Relaxed structures from a DFT study of the etch step NF3(g) → F (on 1 In) + NF2 (on 1 P) (NF3 breaking its N-F bond) on bare InP(110)

They can include metastable forms and reference structures, such as a clean host or a free molecule. Learned potentials proposed many of the starting structures, and made any amorphous part.

A slab (30 In and 30 P atoms), relaxed in r2SCAN+rVV10 with the first 24 atoms held:
60
Lattice="12.4857 0 0 0 11.7716 0 0 0 25" pbc="T T F"
P 2.082 1.655 6
P 6.243 1.657 6.001
P 10.404 1.655 6
P 2.081 7.543 6.002
P 6.243 7.545 6.001
P 10.405 7.543 6.002
In 0 0.414 6.651
In 4.163 0.413 6.651
In 8.323 0.413 6.651
In 0 6.3 6.651
In 4.162 6.301 6.651
In 8.323 6.301 6.651
In 2.083 2.927 8.23
In 6.243 2.928 8.231
In 10.403 2.927 8.23
In 2.08 8.813 8.234
In 6.243 8.815 8.232
In 10.406 8.813 8.234
P 0 4.403 8.308
P 4.162 4.407 8.311
P 8.323 4.407 8.311
P 0 10.293 8.313
P 4.161 10.292 8.313
P 8.325 10.292 8.313
In 0.001 0.01 10.392
In 4.163 0.012 10.39
In 8.325 0.009 10.393
P 2.081 1.508 10.388
P 6.245 1.509 10.389
P 10.405 1.508 10.388
In 0 5.891 10.389
In 4.165 5.898 10.39
In 8.322 5.898 10.389
P 2.08 7.392 10.39
P 6.243 7.398 10.392
P 10.406 7.393 10.39
In 2.083 2.927 12.547
In 6.24 2.926 12.548
In 10.404 2.926 12.544
P 0 4.404 12.468
P 4.162 4.408 12.469
P 8.322 4.404 12.466
In 2.082 8.813 12.545
In 10.406 8.814 12.546
P 0.001 10.291 12.47
P 4.163 10.291 12.468
P 8.324 10.291 12.471
In 6.243 8.812 12.553
In -0.001 0.416 14.128
In 4.16 0.412 14.128
In 8.322 0.416 14.128
In 4.159 6.301 14.13
In 8.322 6.298 14.123
In 12.482 6.302 14.125
P 2.08 1.657 14.777
P 6.24 1.654 14.778
P 10.404 1.658 14.776
P 2.079 7.544 14.777
P 6.244 7.542 14.78
P 10.401 7.541 14.777

A slab (3 F, 30 In, 1 N and 30 P atoms), relaxed in r2SCAN+rVV10 with the first 24 atoms held:
64
Lattice="12.4857 0 0 0 11.7716 0 0 0 25" pbc="T T F"
P 2.082 1.655 6
P 6.243 1.657 6.001
P 10.404 1.655 6
P 2.081 7.543 6.002
P 6.243 7.545 6.001
P 10.405 7.543 6.002
In 0 0.414 6.651
In 4.163 0.413 6.651
In 8.323 0.413 6.651
In 0 6.3 6.651
In 4.162 6.301 6.651
In 8.323 6.301 6.651
In 2.083 2.927 8.23
In 6.243 2.928 8.231
In 10.403 2.927 8.23
In 2.08 8.813 8.234
In 6.243 8.815 8.232
In 10.406 8.813 8.234
P 0 4.403 8.308
P 4.162 4.407 8.311
P 8.323 4.407 8.311
P 0 10.293 8.313
P 4.161 10.292 8.313
P 8.325 10.292 8.313
In 4.163 0.009 10.392
In 8.323 0.006 10.397
In 12.484 0.01 10.392
P 2.081 1.506 10.388
P 6.243 1.507 10.388
P 10.403 1.507 10.389
In 0.001 5.897 10.384
In 4.161 5.901 10.387
In 8.323 5.898 10.389
P 2.08 7.397 10.391
P 6.243 7.397 10.391
P 10.405 7.396 10.392
In 2.081 2.927 12.542
In 6.238 2.929 12.543
In 10.408 2.928 12.543
P 0.002 4.406 12.459
P 4.159 4.407 12.46
P 8.323 4.401 12.461
In 2.08 8.816 12.549
P 4.162 10.292 12.473
P 8.323 10.294 12.481
P 12.483 10.293 12.473
In 6.244 8.813 12.551
In 10.403 8.813 12.551
In 4.162 0.42 14.129
In 12.484 0.42 14.129
In 0.004 6.295 14.121
In 4.158 6.295 14.123
In 8.323 6.29 14.122
In 8.323 0.412 14.153
P 2.08 1.661 14.777
P 6.237 1.67 14.773
P 10.408 1.67 14.773
P 2.08 7.54 14.779
P 6.242 7.529 14.776
P 10.406 7.528 14.776
N 8.307 10.948 16.642
F 9.363 10.144 16.983
F 7.221 10.182 16.978
F 8.321 0.128 17.63

A slab (3 F, 30 In, 1 N and 30 P atoms), relaxed in r2SCAN+rVV10 with the first 24 atoms held:
64
Lattice="12.4857 0 0 0 11.7716 0 0 0 25" pbc="T T F"
P 2.082 1.655 6
P 6.243 1.657 6.001
P 10.404 1.655 6
P 2.081 7.543 6.002
P 6.243 7.545 6.001
P 10.405 7.543 6.002
In 0 0.414 6.651
In 4.163 0.413 6.651
In 8.323 0.413 6.651
In 0 6.3 6.651
In 4.162 6.301 6.651
In 8.323 6.301 6.651
In 2.083 2.927 8.23
In 6.243 2.928 8.231
In 10.403 2.927 8.23
In 2.08 8.813 8.234
In 6.243 8.815 8.232
In 10.406 8.813 8.234
P 0 4.403 8.308
P 4.162 4.407 8.311
P 8.323 4.407 8.311
P 0 10.293 8.313
P 4.161 10.292 8.313
P 8.325 10.292 8.313
In -0.001 0.01 10.392
In 4.164 0.009 10.392
In 8.324 0.006 10.396
P 2.082 1.506 10.388
P 6.244 1.507 10.388
P 10.404 1.507 10.39
In 4.159 5.901 10.386
In 8.324 5.897 10.389
In 12.484 5.895 10.385
P 2.078 7.397 10.391
P 6.243 7.396 10.39
P 10.405 7.396 10.392
In 2.081 2.927 12.542
In 6.238 2.933 12.538
In 10.404 2.922 12.55
P 0 4.4 12.459
P 4.158 4.41 12.46
P 8.325 4.403 12.463
In 2.082 8.816 12.549
In 6.245 8.813 12.549
P 0 10.293 12.473
P 4.164 10.293 12.474
P 8.323 10.293 12.478
In 10.405 8.813 12.552
In 4.16 0.422 14.128
In 12.482 0.418 14.131
In 0.011 6.291 14.118
In 4.164 6.298 14.124
In 8.33 6.294 14.124
In 8.313 0.407 14.154
P 2.078 1.662 14.777
P 6.234 1.677 14.766
P 10.401 1.659 14.781
P 2.085 7.539 14.778
P 6.248 7.533 14.777
P 10.416 7.526 14.774
N 8.054 10.838 16.609
F 8.731 9.676 16.87
F 6.769 10.529 16.978
F 8.467 11.661 17.629

A slab (3 F, 30 In, 1 N and 30 P atoms), relaxed in r2SCAN+rVV10 with the first 24 atoms held:
64
Lattice="12.4857 0 0 0 11.7716 0 0 0 25" pbc="T T F"
P 2.082 1.655 6
P 6.243 1.657 6.001
P 10.404 1.655 6
P 2.081 7.543 6.002
P 6.243 7.545 6.001
P 10.405 7.543 6.002
In 0 0.414 6.651
In 4.163 0.413 6.651
In 8.323 0.413 6.651
In 0 6.3 6.651
In 4.162 6.301 6.651
In 8.323 6.301 6.651
In 2.083 2.927 8.23
In 6.243 2.928 8.231
In 10.403 2.927 8.23
In 2.08 8.813 8.234
In 6.243 8.815 8.232
In 10.406 8.813 8.234
P 0 4.403 8.308
P 4.162 4.407 8.311
P 8.323 4.407 8.311
P 0 10.293 8.313
P 4.161 10.292 8.313
P 8.325 10.292 8.313
In 0.001 0.013 10.39
In 4.162 0.013 10.388
In 8.323 0.012 10.391
P 2.082 1.512 10.392
P 6.243 1.512 10.392
P 10.404 1.509 10.39
In 0 5.893 10.387
In 4.162 5.895 10.391
In 8.324 5.896 10.39
P 2.08 7.392 10.391
P 6.243 7.394 10.39
P 10.406 7.393 10.39
In 10.405 2.928 12.548
P 0 4.407 12.467
P 4.163 4.408 12.473
P 8.325 4.407 12.468
In 2.082 8.815 12.547
In 6.243 8.815 12.547
In 10.405 8.815 12.545
P 0 10.293 12.468
P 4.162 10.291 12.458
P 8.324 10.292 12.469
In 2.081 2.929 12.552
In 6.245 2.929 12.553
In 0.001 0.414 14.128
In 4.162 0.401 14.129
In 8.323 0.415 14.129
In 0 6.303 14.125
In 4.162 6.306 14.129
In 8.326 6.303 14.126
P 2.083 1.653 14.778
P 6.241 1.653 14.778
P 10.405 1.656 14.778
P 2.079 7.545 14.78
P 6.246 7.545 14.78
P 10.406 7.545 14.778
F 4.165 10.328 16.125
N 4.235 10.974 17.392
F 5.302 10.334 17.954
F 3.176 10.402 18.036
